Relaxed structures from a DFT study of O at the coincidence interface of Cu(111) with Ta-terminated rock-salt TaN(111)

They can include metastable forms and reference structures, such as a clean host or a free molecule. Learned potentials proposed many of the starting structures, and made any amorphous part.

A slab (Cu91N27OTa36), relaxed in r2SCAN with the first 31 atoms held:
155
Lattice="8.849 2.1896 0 -6.3207 6.5687 0 0 0 35.55" pbc="T T F"
N 3.069 7.155 13.028
N 7.215 2.768 13.059
N 2.068 4.055 13.083
N 5.17 4.877 13.058
N -0.067 6.263 13.091
N 1.239 1.227 13.166
N 4.241 1.917 13.184
N -0.879 3.367 13.219
N -2.952 5.534 13.167
Ta 1.726 5.855 14.301
Ta -3.363 7.284 14.332
Ta 0.859 2.966 14.448
Ta 3.802 3.659 14.387
Ta -1.238 5.134 14.439
Ta 4.595 6.515 14.43
Ta -0.328 8.025 14.405
Ta 2.549 8.716 14.428
Ta 6.714 4.328 14.551
Cu 2.815 2.217 16.544
Cu 1.881 4.418 16.527
Cu 0.386 6.465 16.525
Cu 2.893 6.743 16.546
Cu 5.226 2.514 16.648
Cu 4.375 4.782 16.629
Cu -4.516 6.466 16.57
Cu -1.986 6.762 16.557
Cu 0.352 1.827 16.685
Cu 7.64 2.165 16.657
Cu -0.539 4.129 16.67
Cu -2.955 4.54 16.66
Cu -2.065 2.259 17.023
O -0.786 3.441 5.492
Ta 0.965 3.021 6.518
Ta 6.697 4.411 6.463
Ta -1.19 5.235 6.514
Ta 3.023 0.823 6.605
Ta 5.893 1.499 6.556
Ta 3.82 3.683 6.574
Ta 0.085 0.023 6.737
Ta -4.204 4.471 6.691
Ta 1.744 5.905 6.816
N -0.414 1.837 7.766
N 5.565 3.247 7.821
N -2.437 3.947 7.822
N 0.265 4.495 7.877
N 3.633 5.326 7.942
N -4.454 6.187 7.942
N 1.204 7.796 7.907
N 2.622 2.458 7.961
N -1.655 6.894 7.962
Ta 2.107 4.283 9.002
Ta 0.155 6.33 9.009
Ta 2.982 7.107 9.057
Ta 1.186 1.245 9.187
Ta 4.407 2.122 9.254
Ta 7.24 2.856 9.255
Ta -0.906 3.335 9.262
Ta 5.253 4.889 9.271
Ta -2.898 5.546 9.29
N 3.022 0.837 10.245
N 0.999 3.026 10.356
N -1.101 5.234 10.376
N 3.715 3.789 10.461
N 1.748 5.89 10.507
N -0.271 7.952 10.484
N 4.562 6.569 10.551
N 2.546 8.693 10.576
N 6.736 4.333 10.806
Ta 5.371 3.073 11.749
Ta -4.455 6.227 11.745
Ta -0.271 1.827 11.775
Ta 2.571 2.35 11.762
Ta -2.399 4.009 11.761
Ta 0.367 4.537 11.763
Ta -1.757 6.82 11.754
Ta 3.388 5.317 11.925
Ta 1.241 7.543 11.949
Cu 1.715 5.868 18.647
Cu 1.739 1.463 18.729
Cu 4.212 1.501 18.72
Cu 3.029 3.7 18.652
Cu -0.816 5.829 18.661
Cu -3.317 5.906 18.73
Cu 4.265 5.969 18.727
Cu 0.356 8.027 18.738
Cu 2.939 8.093 18.666
Cu 0.532 3.612 18.751
Cu -0.812 1.444 18.878
Cu -2.036 3.722 18.882
Cu 5.469 3.704 18.862
Cu 2.977 5.137 20.748
Cu 0.474 0.748 20.833
Cu 2.981 0.759 20.819
Cu 1.738 2.94 20.802
Cu 4.223 2.937 20.827
Cu 0.451 5.137 20.759
Cu -4.61 5.156 20.792
Cu -2.078 5.164 20.84
Cu -0.83 7.312 20.796
Cu 1.713 7.324 20.755
Cu -0.793 2.948 20.861
Cu 6.76 2.929 20.857
Cu 5.496 5.154 20.855
Cu 1.709 4.402 22.846
Cu 0.449 6.59 22.846
Cu 2.974 6.584 22.84
Cu -2.081 2.209 22.9
Cu 0.455 2.206 22.889
Cu 2.971 2.206 22.89
Cu 5.496 2.204 22.886
Cu 8.039 2.199 22.875
Cu -3.347 4.406 22.888
Cu -0.813 4.409 22.882
Cu 4.228 4.398 22.875
Cu -4.604 6.583 22.888
Cu -2.081 6.596 22.893
Cu -0.819 1.474 24.946
Cu -2.083 3.672 24.947
Cu 0.446 3.67 24.935
Cu 2.966 3.671 24.936
Cu 5.495 3.669 24.945
Cu -0.816 5.863 24.938
Cu 1.708 5.858 24.918
Cu 4.234 5.859 24.933
Cu 0.444 8.046 24.933
Cu 2.974 8.04 24.935
Cu 1.708 1.476 24.951
Cu 4.235 1.482 24.954
Cu -3.346 5.859 24.953
Cu 0.442 0.737 27
Cu 2.97 0.741 27.008
Cu -0.822 2.93 26.996
Cu 1.703 2.931 26.998
Cu 4.229 2.933 27.001
Cu 6.759 2.931 26.996
Cu -4.615 5.119 26.999
Cu -2.083 5.123 27.002
Cu 0.443 5.122 26.991
Cu 2.967 5.122 26.991
Cu 5.496 5.123 26.997
Cu -0.821 7.312 26.999
Cu 1.705 7.309 26.99
Cu -2.088 2.199 29.038
Cu 0.44 2.197 29.039
Cu 2.968 2.199 29.044
Cu 5.496 2.2 29.04
Cu 8.025 2.197 29.037
Cu -3.35 4.389 29.04
Cu -0.821 4.388 29.039
Cu 1.705 4.388 29.036
Cu 4.232 4.39 29.039
Cu -4.616 6.576 29.045
Cu -2.085 6.579 29.044
Cu 0.442 6.577 29.037
Cu 2.968 6.577 29.036
